Relaxed structures from a DFT study of the etch step (*O)2SiF2 + FNO(g) → (*O)SiF3 + *ONO (FNO breaking the Si-O back bond) on α-quartz SiO2(0001) with 9.7 geminal silanols per nm²

They can include metastable forms, forms that only their symmetry keeps from distorting, and reference structures, such as a clean host or a free molecule. Many lattices were held, and may come from another functional. Learned potentials proposed many of the starting structures, and made any amorphous part.

A slab (3 F, 26 H, 1 N, 83 O and 35 Si atoms), relaxed in r2SCAN+rVV10 with the first 56 atoms held:
148
Lattice="12.8783 0 0 -6.4392 11.153 0 0 0 25" pbc="T T F"
O 4.898 0.035 6
H 0.004 0.703 6.009
O 0.299 1.628 6
H 8.283 2.296 6.009
O 8.578 3.221 6
H 3.683 3.89 6.009
O 3.978 4.815 6
H -0.916 5.483 6.009
O -0.621 6.408 6
H 7.363 7.076 6.009
O 7.658 8.001 6
H 2.764 8.669 6.009
O 3.058 9.595 6
H -1.836 10.263 6.009
H 6.634 0.006 6.192
H 2.035 1.599 6.192
H 10.314 3.192 6.192
H 5.714 4.786 6.192
H 1.115 6.379 6.192
H -3.484 7.972 6.192
H 4.794 9.565 6.192
O 7.541 0.274 6.441
O 2.942 1.867 6.441
O -1.658 3.46 6.441
O 6.621 5.053 6.441
O 2.022 6.647 6.441
O -2.578 8.24 6.441
O 5.701 9.833 6.441
Si 4.106 0.968 7.098
Si -0.493 2.562 7.098
Si 7.786 4.155 7.098
Si 3.187 5.748 7.098
Si -1.413 7.341 7.098
Si 6.866 8.935 7.098
Si 2.267 10.528 7.098
O 9.677 0.513 7.697
O 5.077 2.107 7.697
O 0.478 3.7 7.697
O 8.757 5.293 7.697
O 4.157 6.887 7.697
O -0.442 8.48 7.697
O -5.042 10.073 7.697
O -0.869 1.538 8.291
O 7.41 3.131 8.291
O 2.81 4.724 8.291
O -1.789 6.317 8.291
O 6.49 7.911 8.291
O 1.891 9.504 8.291
O -2.709 11.097 8.291
Si 10.744 0.739 8.89
Si 6.144 2.333 8.89
Si 1.545 3.926 8.89
Si -3.054 5.519 8.89
Si 5.225 7.113 8.89
Si 0.625 8.706 8.89
Si -3.974 10.299 8.89
O 6.642 0.913 9.469
O 2.037 2.519 9.51
O 10.296 4.101 9.492
O 5.695 5.689 9.477
O 1.088 7.289 9.5
O -3.498 8.882 9.487
O 4.801 10.469 9.459
O 10.049 1.566 10.088
O 5.473 3.159 10.104
O 0.847 4.766 10.086
O 9.142 6.367 10.095
O 4.534 7.942 10.09
O -0.06 9.539 10.091
O -4.649 11.135 10.096
Si 1.736 1.472 10.706
Si 10.005 3.06 10.696
Si 5.426 4.661 10.694
Si 0.808 6.253 10.711
Si -3.774 7.861 10.71
Si 4.484 9.446 10.666
Si -0.102 11.037 10.676
O 4.863 0.115 11.29
O 0.264 1.672 11.333
O 8.544 3.279 11.348
O 3.012 9.692 11.277
O 3.965 4.849 11.358
O -0.628 6.479 11.418
O 7.662 8.116 11.397
O 7.431 0.106 11.846
O -1.743 3.272 11.83
O 6.562 4.918 11.814
O 1.957 6.468 11.831
O -2.633 8.104 11.833
O 5.588 9.674 11.821
O 2.848 1.672 11.875
Si 2.334 10.587 12.441
Si 4.174 0.973 12.467
Si -0.445 2.574 12.475
Si 7.861 4.224 12.474
Si 3.259 5.778 12.478
Si -1.358 7.405 12.534
Si 6.885 9.013 12.501
O 9.805 0.557 12.951
O 5.226 2.043 13.046
O 0.632 3.675 12.963
O 8.949 5.295 12.984
O 4.321 6.869 12.992
O -5.01 10.19 13.037
O -0.315 8.515 13.073
O 3.778 0.007 13.715
O 1.963 9.67 13.717
O -0.846 1.692 13.767
O 7.392 3.374 13.765
O 2.815 4.912 13.777
O -1.833 6.58 13.832
O 6.461 8.147 13.79
Si -3.948 10.354 14.222
Si 10.748 0.823 14.255
Si 6.178 2.455 14.294
Si 1.529 4.055 14.25
Si -3 5.551 14.303
Si 5.238 7.216 14.289
Si 0.708 8.83 14.29
O -2.092 4.291 14.797
F -3.5 8.963 14.79
O 4.943 10.672 14.928
O 2.245 2.782 14.984
O 6.007 5.963 14.96
O 1.391 7.541 14.988
O 6.949 1.263 15.06
H 10.368 3.459 15.111
H 0.961 6.673 15.144
H 4.507 9.829 15.145
H 6.65 0.328 15.169
H 4.279 3.213 15.192
H -0.359 4.75 15.192
H 5.597 5.105 15.184
H 8.922 1.621 15.29
O 9.885 1.772 15.277
H 1.721 2.021 15.263
O 5.236 3.346 15.304
O 0.604 4.948 15.253
H 8.006 6.194 15.345
H 3.337 7.834 15.294
O 4.288 8.046 15.328
F 1.836 0.018 15.415
O -0.002 9.844 15.351
O 8.956 6.084 15.508
H -0.846 9.682 15.804
N 4.278 0.837 16.83
F -2.15 10.365 16.86
O 4.034 1.229 17.848

A slab (3 F, 26 H, 1 N, 83 O and 35 Si atoms), relaxed in r2SCAN+rVV10 with the first 56 atoms held:
148
Lattice="12.8783 0 0 -6.4392 11.153 0 0 0 25" pbc="T T F"
O 4.898 0.035 6
H 0.004 0.703 6.009
O 0.299 1.628 6
H 8.283 2.296 6.009
O 8.578 3.221 6
H 3.683 3.89 6.009
O 3.978 4.815 6
H -0.916 5.483 6.009
O -0.621 6.408 6
H 7.363 7.076 6.009
O 7.658 8.001 6
H 2.764 8.669 6.009
O 3.058 9.595 6
H -1.836 10.263 6.009
H 6.634 0.006 6.192
H 2.035 1.599 6.192
H 10.314 3.192 6.192
H 5.714 4.786 6.192
H 1.115 6.379 6.192
H -3.484 7.972 6.192
H 4.794 9.565 6.192
O 7.541 0.274 6.441
O 2.942 1.867 6.441
O -1.658 3.46 6.441
O 6.621 5.053 6.441
O 2.022 6.647 6.441
O -2.578 8.24 6.441
O 5.701 9.833 6.441
Si 4.106 0.968 7.098
Si -0.493 2.562 7.098
Si 7.786 4.155 7.098
Si 3.187 5.748 7.098
Si -1.413 7.341 7.098
Si 6.866 8.935 7.098
Si 2.267 10.528 7.098
O 9.677 0.513 7.697
O 5.077 2.107 7.697
O 0.478 3.7 7.697
O 8.757 5.293 7.697
O 4.157 6.887 7.697
O -0.442 8.48 7.697
O -5.042 10.073 7.697
O -0.869 1.538 8.291
O 7.41 3.131 8.291
O 2.81 4.724 8.291
O -1.789 6.317 8.291
O 6.49 7.911 8.291
O 1.891 9.504 8.291
O -2.709 11.097 8.291
Si 10.744 0.739 8.89
Si 6.144 2.333 8.89
Si 1.545 3.926 8.89
Si -3.054 5.519 8.89
Si 5.225 7.113 8.89
Si 0.625 8.706 8.89
Si -3.974 10.299 8.89
O 6.648 0.916 9.468
O 2.048 2.506 9.463
O 10.304 4.109 9.507
O 5.712 5.691 9.472
O 1.077 7.282 9.498
O -3.49 8.893 9.509
O 4.783 10.475 9.487
O 10.058 1.575 10.092
O 5.444 3.154 10.085
O 0.86 4.749 10.1
O 9.137 6.367 10.086
O 4.542 7.952 10.096
O -0.053 9.543 10.094
O -4.671 11.137 10.086
Si 1.726 1.485 10.67
Si 10 3.066 10.709
Si 5.395 4.654 10.671
Si 0.795 6.243 10.705
Si -3.774 7.852 10.714
Si 4.498 9.448 10.703
Si -0.09 11.043 10.678
O 4.875 0.127 11.297
O 0.271 1.755 11.302
O 8.528 3.284 11.337
O 3.913 4.879 11.269
O -0.663 6.427 11.378
O 7.656 8.091 11.39
O 3.049 9.688 11.376
O 7.453 0.117 11.834
O 2.832 1.691 11.835
O 6.491 4.866 11.833
O 1.922 6.476 11.843
O 5.632 9.683 11.834
O -1.769 3.273 11.87
O -2.645 8.066 11.856
Si 4.175 1.039 12.428
Si 3.245 5.774 12.437
Si -0.445 2.593 12.488
Si 7.809 4.191 12.472
Si -1.373 7.325 12.525
Si 6.907 8.977 12.517
Si 2.318 10.599 12.503
O 9.784 0.562 13.05
O 5.187 2.161 12.961
O 8.834 5.331 12.958
O 4.319 6.851 12.958
O 0.569 3.71 13.072
O -0.3 8.405 13.059
O -4.933 10.098 13.074
O 3.787 0.112 13.711
O -0.797 1.612 13.72
O 2.852 4.861 13.711
O 7.397 3.313 13.765
O -1.85 6.472 13.81
O 6.46 8.103 13.789
O 1.879 9.703 13.773
Si -3.888 10.402 14.236
Si 10.822 0.758 14.285
Si 6.141 2.423 14.257
Si 1.6 4.024 14.281
Si -3.146 5.607 14.281
Si 5.226 7.175 14.268
Si 0.684 8.759 14.297
O 10.269 4.174 14.84
O 6.787 1.112 14.905
O 2.309 2.709 14.93
F -3.272 9.121 14.917
O 5.009 10.594 14.94
O 5.971 5.921 14.956
O 1.48 7.515 14.958
H 6.365 0.27 15.143
H 4.57 9.736 15.114
H 1.81 1.931 15.207
H 9.847 2.532 15.214
H 5.568 5.048 15.153
H 1.096 6.645 15.208
H 4.301 3.129 15.302
O 5.252 3.33 15.3
H 3.32 7.828 15.251
O 4.278 8.025 15.295
F 1.825 0.035 15.409
O 0.888 4.957 15.407
H 7.927 6.279 15.375
O 8.888 6.422 15.385
O -0.206 9.608 15.384
O 10.087 1.613 15.478
H -1.12 9.313 15.485
H -1.982 4.157 15.598
H 0.226 4.525 15.994
F -0.945 3.689 16.776
N 11.789 1.865 16.971
O 11.323 1.679 17.955

A slab (3 F, 26 H, 1 N, 83 O and 35 Si atoms), relaxed in r2SCAN+rVV10 with the first 56 atoms held:
148
Lattice="12.8783 0 0 -6.4392 11.153 0 0 0 25" pbc="T T F"
O 4.898 0.035 6
H 0.004 0.703 6.009
O 0.299 1.628 6
H 8.283 2.296 6.009
O 8.578 3.221 6
H 3.683 3.89 6.009
O 3.978 4.815 6
H -0.916 5.483 6.009
O -0.621 6.408 6
H 7.363 7.076 6.009
O 7.658 8.001 6
H 2.764 8.669 6.009
O 3.058 9.595 6
H -1.836 10.263 6.009
H 6.634 0.006 6.192
H 2.035 1.599 6.192
H 10.314 3.192 6.192
H 5.714 4.786 6.192
H 1.115 6.379 6.192
H -3.484 7.972 6.192
H 4.794 9.565 6.192
O 7.541 0.274 6.441
O 2.942 1.867 6.441
O -1.658 3.46 6.441
O 6.621 5.053 6.441
O 2.022 6.647 6.441
O -2.578 8.24 6.441
O 5.701 9.833 6.441
Si 4.106 0.968 7.098
Si -0.493 2.562 7.098
Si 7.786 4.155 7.098
Si 3.187 5.748 7.098
Si -1.413 7.341 7.098
Si 6.866 8.935 7.098
Si 2.267 10.528 7.098
O 9.677 0.513 7.697
O 5.077 2.107 7.697
O 0.478 3.7 7.697
O 8.757 5.293 7.697
O 4.157 6.887 7.697
O -0.442 8.48 7.697
O -5.042 10.073 7.697
O -0.869 1.538 8.291
O 7.41 3.131 8.291
O 2.81 4.724 8.291
O -1.789 6.317 8.291
O 6.49 7.911 8.291
O 1.891 9.504 8.291
O -2.709 11.097 8.291
Si 10.744 0.739 8.89
Si 6.144 2.333 8.89
Si 1.545 3.926 8.89
Si -3.054 5.519 8.89
Si 5.225 7.113 8.89
Si 0.625 8.706 8.89
Si -3.974 10.299 8.89
O 6.639 0.913 9.472
O 2.037 2.519 9.51
O 10.297 4.101 9.491
O 5.696 5.689 9.478
O 1.084 7.287 9.499
O -3.498 8.882 9.486
O 4.802 10.469 9.456
O 10.052 1.565 10.09
O 5.47 3.16 10.103
O 0.848 4.766 10.087
O 9.142 6.367 10.095
O 4.535 7.943 10.09
O -0.059 9.539 10.091
O -4.649 11.135 10.095
Si 1.737 1.472 10.706
Si 10.008 3.06 10.696
Si 5.426 4.66 10.694
Si 0.808 6.253 10.712
Si -3.773 7.86 10.71
Si 4.488 9.447 10.666
Si -0.103 11.036 10.678
O 4.862 0.11 11.295
O 0.266 1.673 11.334
O 8.544 3.274 11.344
O 3.017 9.695 11.279
O 3.966 4.852 11.359
O -0.627 6.475 11.425
O 7.663 8.115 11.398
O 7.432 0.105 11.847
O -1.741 3.273 11.829
O 6.563 4.912 11.815
O 1.96 6.475 11.827
O -2.631 8.104 11.83
O 5.594 9.679 11.818
O 2.85 1.672 11.874
Si 2.335 10.588 12.441
Si 4.175 0.972 12.469
Si -0.443 2.575 12.477
Si 7.863 4.219 12.47
Si 3.261 5.785 12.476
Si -1.36 7.404 12.536
Si 6.89 9.017 12.5
O 9.8 0.562 12.956
O 5.23 2.043 13.042
O 0.635 3.672 12.967
O 8.954 5.289 12.975
O 4.325 6.875 12.989
O -5 10.19 13.034
O -0.316 8.513 13.075
O 3.778 0.015 13.723
O 1.965 9.668 13.716
O -0.848 1.692 13.767
O 7.399 3.366 13.763
O 2.812 4.925 13.777
O -1.843 6.587 13.837
O 6.462 8.156 13.791
Si -3.954 10.372 14.232
Si 10.747 0.826 14.258
Si 6.172 2.465 14.293
Si 1.533 4.06 14.253
Si -3.004 5.547 14.301
Si 5.241 7.223 14.287
Si 0.71 8.829 14.289
O -2.087 4.293 14.795
F -3.512 8.987 14.823
O 4.939 10.674 14.93
O 2.262 2.798 14.988
O 6.01 5.971 14.959
O 1.39 7.543 14.992
O 6.914 1.278 15.095
H 10.376 3.461 15.112
H 0.961 6.673 15.144
H 4.504 9.828 15.144
H 6.637 0.333 15.169
H 4.274 3.237 15.183
H -0.359 4.754 15.19
H 5.6 5.108 15.169
H 8.926 1.633 15.299
O 9.889 1.777 15.282
H 1.759 2.022 15.264
O 5.231 3.382 15.281
O 0.604 4.952 15.253
H 7.988 6.175 15.332
H 3.337 7.834 15.293
O 4.288 8.05 15.326
O 0 9.849 15.348
F 1.808 0.052 15.399
O 8.937 6.06 15.502
H -0.857 9.695 15.775
F -2.153 10.499 16.824
N 4.332 0.968 16.871
O 4.374 1.312 17.934

A slab (3 F, 26 H, 1 N, 83 O and 35 Si atoms), relaxed in r2SCAN+rVV10 with the first 56 atoms held:
148
Lattice="12.8783 0 0 -6.4392 11.153 0 0 0 25" pbc="T T F"
O 4.898 0.035 6
H 0.004 0.703 6.009
O 0.299 1.628 6
H 8.283 2.296 6.009
O 8.578 3.221 6
H 3.683 3.89 6.009
O 3.978 4.815 6
H -0.916 5.483 6.009
O -0.621 6.408 6
H 7.363 7.076 6.009
O 7.658 8.001 6
H 2.764 8.669 6.009
O 3.058 9.595 6
H -1.836 10.263 6.009
H 6.634 0.006 6.192
H 2.035 1.599 6.192
H 10.314 3.192 6.192
H 5.714 4.786 6.192
H 1.115 6.379 6.192
H -3.484 7.972 6.192
H 4.794 9.565 6.192
O 7.541 0.274 6.441
O 2.942 1.867 6.441
O -1.658 3.46 6.441
O 6.621 5.053 6.441
O 2.022 6.647 6.441
O -2.578 8.24 6.441
O 5.701 9.833 6.441
Si 4.106 0.968 7.098
Si -0.493 2.562 7.098
Si 7.786 4.155 7.098
Si 3.187 5.748 7.098
Si -1.413 7.341 7.098
Si 6.866 8.935 7.098
Si 2.267 10.528 7.098
O 9.677 0.513 7.697
O 5.077 2.107 7.697
O 0.478 3.7 7.697
O 8.757 5.293 7.697
O 4.157 6.887 7.697
O -0.442 8.48 7.697
O -5.042 10.073 7.697
O -0.869 1.538 8.291
O 7.41 3.131 8.291
O 2.81 4.724 8.291
O -1.789 6.317 8.291
O 6.49 7.911 8.291
O 1.891 9.504 8.291
O -2.709 11.097 8.291
Si 10.744 0.739 8.89
Si 6.144 2.333 8.89
Si 1.545 3.926 8.89
Si -3.054 5.519 8.89
Si 5.225 7.113 8.89
Si 0.625 8.706 8.89
Si -3.974 10.299 8.89
O -3.452 8.882 9.441
O 6.621 0.913 9.484
O 2.042 2.52 9.521
O 10.303 4.104 9.486
O 5.686 5.687 9.477
O 1.077 7.29 9.517
O 4.8 10.475 9.475
O 10.034 1.568 10.078
O 5.468 3.159 10.099
O 0.827 4.757 10.074
O 9.143 6.382 10.089
O 4.545 7.945 10.095
O -0.066 9.544 10.088
O -4.631 11.126 10.113
Si 1.748 1.469 10.716
Si 9.999 3.061 10.686
Si 5.408 4.657 10.692
Si 0.782 6.236 10.711
Si -3.732 7.888 10.682
Si 4.491 9.446 10.68
Si -0.1 11.033 10.693
O 0.274 1.66 11.339
O 8.535 3.305 11.321
O 3.936 4.825 11.336
O 7.72 8.245 11.346
O 3.02 9.678 11.3
O 4.881 0.105 11.364
O -0.66 6.439 11.412
O 7.451 0.107 11.842
O -1.752 3.253 11.822
O 6.541 4.925 11.815
O 1.916 6.421 11.846
O -2.597 8.128 11.802
O 5.593 9.675 11.84
O 2.858 1.661 11.893
Si 7.869 4.262 12.447
Si 4.222 1.053 12.486
Si -0.448 2.571 12.468
Si 3.212 5.711 12.481
Si -1.349 7.406 12.518
Si 6.866 8.956 12.509
Si 2.347 10.594 12.452
O 9.825 0.562 12.947
O 0.608 3.687 12.95
O 8.955 5.35 12.927
O 5.278 2.168 12.982
O 4.243 6.801 13.022
O -0.253 8.482 13.021
O -5.167 10.024 13.41
O 6.457 7.872 13.612
O 1.968 9.701 13.746
O -0.837 1.704 13.771
O 7.454 3.423 13.763
O 2.803 4.825 13.772
O -1.856 6.639 13.843
O 3.879 0.138 13.855
Si 10.762 0.831 14.255
Si 6.24 2.487 14.264
Si 1.495 4.019 14.261
Si -3.037 5.606 14.278
Si 5.204 7.124 14.286
Si 0.739 8.793 14.262
O -2.148 4.338 14.785
O 7.063 1.239 14.9
O 1.443 7.514 14.948
O 4.978 10.678 14.908
O 2.156 2.741 15.011
Si -4.868 9.861 14.983
N 4.334 0.812 15.086
H 10.321 3.502 15.091
O 5.938 5.919 15.055
H 1.011 6.647 15.12
H 4.563 9.822 15.136
H 6.714 0.363 15.15
H -0.379 4.787 15.181
O 0.586 4.964 15.235
F -3.491 9.13 15.189
H 8.932 1.617 15.266
O 9.895 1.768 15.28
H 1.615 2 15.31
O 5.384 3.381 15.343
H 5.589 5.022 15.25
H 7.927 6.153 15.329
H 3.365 7.891 15.254
O 4.321 8.083 15.276
O -0.063 9.742 15.337
H 4.448 3.152 15.425
O 8.892 6.183 15.441
F 1.595 0.152 15.627
H -0.934 9.442 15.623
F 7.013 9.059 15.89
O 4.151 0.19 16.045

A slab (3 F, 26 H, 1 N, 83 O and 35 Si atoms), relaxed in r2SCAN+rVV10 with the first 56 atoms held:
148
Lattice="12.8783 0 0 -6.4392 11.153 0 0 0 25" pbc="T T F"
O 4.898 0.035 6
H 0.004 0.703 6.009
O 0.299 1.628 6
H 8.283 2.296 6.009
O 8.578 3.221 6
H 3.683 3.89 6.009
O 3.978 4.815 6
H -0.916 5.483 6.009
O -0.621 6.408 6
H 7.363 7.076 6.009
O 7.658 8.001 6
H 2.764 8.669 6.009
O 3.058 9.595 6
H -1.836 10.263 6.009
H 6.634 0.006 6.192
H 2.035 1.599 6.192
H 10.314 3.192 6.192
H 5.714 4.786 6.192
H 1.115 6.379 6.192
H -3.484 7.972 6.192
H 4.794 9.565 6.192
O 7.541 0.274 6.441
O 2.942 1.867 6.441
O -1.658 3.46 6.441
O 6.621 5.053 6.441
O 2.022 6.647 6.441
O -2.578 8.24 6.441
O 5.701 9.833 6.441
Si 4.106 0.968 7.098
Si -0.493 2.562 7.098
Si 7.786 4.155 7.098
Si 3.187 5.748 7.098
Si -1.413 7.341 7.098
Si 6.866 8.935 7.098
Si 2.267 10.528 7.098
O 9.677 0.513 7.697
O 5.077 2.107 7.697
O 0.478 3.7 7.697
O 8.757 5.293 7.697
O 4.157 6.887 7.697
O -0.442 8.48 7.697
O -5.042 10.073 7.697
O -0.869 1.538 8.291
O 7.41 3.131 8.291
O 2.81 4.724 8.291
O -1.789 6.317 8.291
O 6.49 7.911 8.291
O 1.891 9.504 8.291
O -2.709 11.097 8.291
Si 10.744 0.739 8.89
Si 6.144 2.333 8.89
Si 1.545 3.926 8.89
Si -3.054 5.519 8.89
Si 5.225 7.113 8.89
Si 0.625 8.706 8.89
Si -3.974 10.299 8.89
O -3.452 8.874 9.42
O 6.585 0.904 9.492
O 2.015 2.516 9.533
O 10.31 4.111 9.511
O 5.699 5.69 9.466
O 1.085 7.288 9.494
O 4.817 10.479 9.478
O 10.041 1.574 10.079
O 5.482 3.169 10.1
O 0.837 4.766 10.081
O 9.149 6.371 10.091
O 4.532 7.944 10.088
O -0.075 9.538 10.09
O -4.63 11.118 10.116
Si 1.747 1.458 10.731
Si 10.02 3.06 10.71
Si 5.436 4.668 10.689
Si 0.8 6.253 10.704
Si -3.73 7.88 10.656
Si 4.469 9.445 10.667
Si -0.134 11.026 10.706
O 3.969 4.848 11.34
O 7.681 8.178 11.269
O 2.998 9.707 11.259
O 4.858 0.074 11.408
O 0.276 1.611 11.381
O 8.564 3.305 11.366
O -0.631 6.483 11.423
O 7.429 0.116 11.839
O 6.582 4.958 11.792
O 1.956 6.465 11.812
O -2.607 8.149 11.779
O 2.858 1.666 11.896
O -1.727 3.226 11.852
O 5.555 9.63 11.861
Si 6.87 8.913 12.436
Si 2.329 10.605 12.431
Si 4.19 1.023 12.534
Si -0.449 2.506 12.521
Si 7.886 4.284 12.466
Si 3.242 5.755 12.463
Si -1.334 7.474 12.503
O 9.802 0.577 12.923
O 5.253 2.155 12.985
O 0.621 3.6 13.027
O 8.976 5.361 12.96
O 4.297 6.836 13.001
O -0.255 8.561 13.013
O -4.965 10.063 13.077
O 6.549 7.925 13.647
O 2.794 4.876 13.74
O 1.996 9.681 13.706
O -0.88 1.612 13.804
O 7.398 3.477 13.775
O -1.844 6.734 13.837
O 3.817 0.206 13.885
Si 10.593 0.943 14.3
Si 6.204 2.511 14.256
Si 1.522 4.052 14.287
Si -3.017 5.708 14.293
Si 5.26 7.161 14.26
Si 0.776 8.789 14.253
N -4.95 10.309 14.461
O 1.486 7.465 14.846
O 7.045 1.275 14.882
O -2.117 4.481 14.864
O 5.942 5.926 15.031
O 9.767 2.104 15.098
O 2.28 2.846 15.081
H 10.326 3.617 15.077
H 1.03 6.628 15.084
O 6.946 10.085 15.051
H 8.823 1.896 15.227
H -0.388 4.808 15.176
H 5.554 5.046 15.22
O 4.425 8.172 15.233
H 4.46 9.942 15.155
H 6.644 0.488 15.288
H 4.329 3.147 15.342
O 5.281 3.34 15.325
O 0.585 4.961 15.261
H 7.941 6.238 15.322
H 3.471 7.984 15.272
O 4.362 10.897 15.323
O 8.899 6.364 15.406
O 0.057 9.687 15.409
Si -2.916 11.023 15.417
H 1.811 2.306 15.726
F -2.798 9.48 15.732
H -0.639 9.282 15.937
F 4.756 0.505 16.206
F 2.368 0.529 16.288

A slab (3 F, 26 H, 1 N, 83 O and 35 Si atoms), relaxed in r2SCAN+rVV10 with the first 56 atoms held:
148
Lattice="12.8783 0 0 -6.4392 11.153 0 0 0 25" pbc="T T F"
O 4.898 0.035 6
H 0.004 0.703 6.009
O 0.299 1.628 6
H 8.283 2.296 6.009
O 8.578 3.222 6
H 3.683 3.89 6.009
O 3.978 4.815 6
H -0.916 5.483 6.009
O -0.621 6.408 6
H 7.363 7.076 6.009
O 7.658 8.001 6
H 2.764 8.669 6.009
O 3.058 9.595 6
H -1.836 10.263 6.009
H 6.634 0.006 6.192
H 2.035 1.599 6.192
H 10.314 3.192 6.192
H 5.714 4.786 6.192
H 1.115 6.379 6.192
H -3.484 7.972 6.192
H 4.794 9.565 6.192
O 7.541 0.274 6.441
O 2.942 1.867 6.441
O -1.658 3.46 6.441
O 6.621 5.054 6.441
O 2.022 6.647 6.441
O -2.578 8.24 6.441
O 5.701 9.833 6.441
Si 4.106 0.968 7.098
Si -0.493 2.562 7.098
Si 7.786 4.155 7.098
Si 3.186 5.748 7.098
Si -1.413 7.342 7.098
Si 6.866 8.935 7.098
Si 2.267 10.528 7.098
O 9.677 0.514 7.697
O 5.077 2.107 7.697
O 0.478 3.7 7.697
O 8.757 5.293 7.697
O 4.157 6.887 7.697
O -0.442 8.48 7.697
O -5.042 10.073 7.697
O -0.869 1.538 8.291
O 7.41 3.131 8.291
O 2.81 4.724 8.291
O -1.789 6.317 8.291
O 6.49 7.911 8.291
O 1.891 9.504 8.291
O -2.709 11.097 8.291
Si 10.744 0.739 8.89
Si 6.144 2.333 8.89
Si 1.545 3.926 8.89
Si -3.054 5.519 8.89
Si 5.224 7.113 8.89
Si 0.625 8.706 8.89
Si -3.974 10.299 8.89
O -3.451 8.882 9.442
O 6.619 0.913 9.486
O 2.041 2.519 9.518
O 10.301 4.104 9.489
O 5.687 5.687 9.477
O 1.075 7.289 9.515
O 4.801 10.475 9.474
O 10.037 1.568 10.08
O 5.467 3.16 10.098
O 0.827 4.757 10.075
O 9.144 6.383 10.09
O 4.543 7.945 10.095
O -0.066 9.543 10.089
O -4.631 11.125 10.114
Si 1.748 1.469 10.714
Si 10.001 3.061 10.689
Si 5.41 4.658 10.692
Si 0.783 6.237 10.71
Si -3.73 7.889 10.683
Si 4.49 9.445 10.679
Si -0.102 11.032 10.694
O 0.275 1.658 11.34
O 8.538 3.3 11.329
O 3.938 4.824 11.337
O 7.722 8.245 11.348
O 3.019 9.681 11.298
O 4.878 0.1 11.365
O -0.656 6.441 11.416
O 7.449 0.105 11.844
O -1.746 3.255 11.822
O 6.545 4.925 11.812
O 1.92 6.424 11.842
O -2.594 8.128 11.803
O 5.593 9.673 11.839
O 2.861 1.666 11.888
Si 4.221 1.053 12.483
Si -0.444 2.569 12.47
Si 7.868 4.258 12.451
Si 3.216 5.717 12.478
Si -1.348 7.407 12.522
Si 6.867 8.958 12.509
Si 2.346 10.594 12.451
O 9.823 0.563 12.948
O 8.956 5.346 12.93
O 5.286 2.158 12.982
O 0.617 3.68 12.953
O 4.247 6.81 13.013
O -0.253 8.482 13.03
O -5.17 10.032 13.406
O 6.461 7.877 13.616
O 1.972 9.697 13.744
O -0.837 1.701 13.771
O 7.447 3.424 13.767
O 2.807 4.838 13.773
O -1.855 6.637 13.845
O 3.856 0.148 13.854
Si 10.761 0.831 14.256
Si 6.239 2.481 14.27
Si 1.506 4.02 14.261
Si -3.035 5.602 14.279
Si 5.208 7.121 14.28
Si 0.746 8.791 14.267
O -2.142 4.336 14.786
O 7.082 1.245 14.909
O 1.447 7.508 14.95
O 4.975 10.677 14.908
O 2.181 2.746 15.008
O 5.944 5.906 15.031
Si -4.868 9.871 14.98
N 4.369 0.788 15.075
H 10.327 3.499 15.092
H 1.016 6.64 15.117
H 4.56 9.823 15.138
H 6.732 0.374 15.174
H -0.374 4.777 15.18
O 0.591 4.955 15.239
H 5.586 5.016 15.241
F -3.494 9.133 15.182
H 8.931 1.621 15.262
O 9.896 1.769 15.28
H 1.649 1.997 15.302
O 5.372 3.37 15.345
H 7.929 6.149 15.326
H 3.369 7.875 15.258
O 4.325 8.069 15.28
H 4.432 3.149 15.41
O 8.894 6.175 15.444
O -0.041 9.742 15.35
F 1.594 0.164 15.62
H -0.876 9.415 15.703
F 7.013 9.075 15.892
O 4.145 0.189 16.04
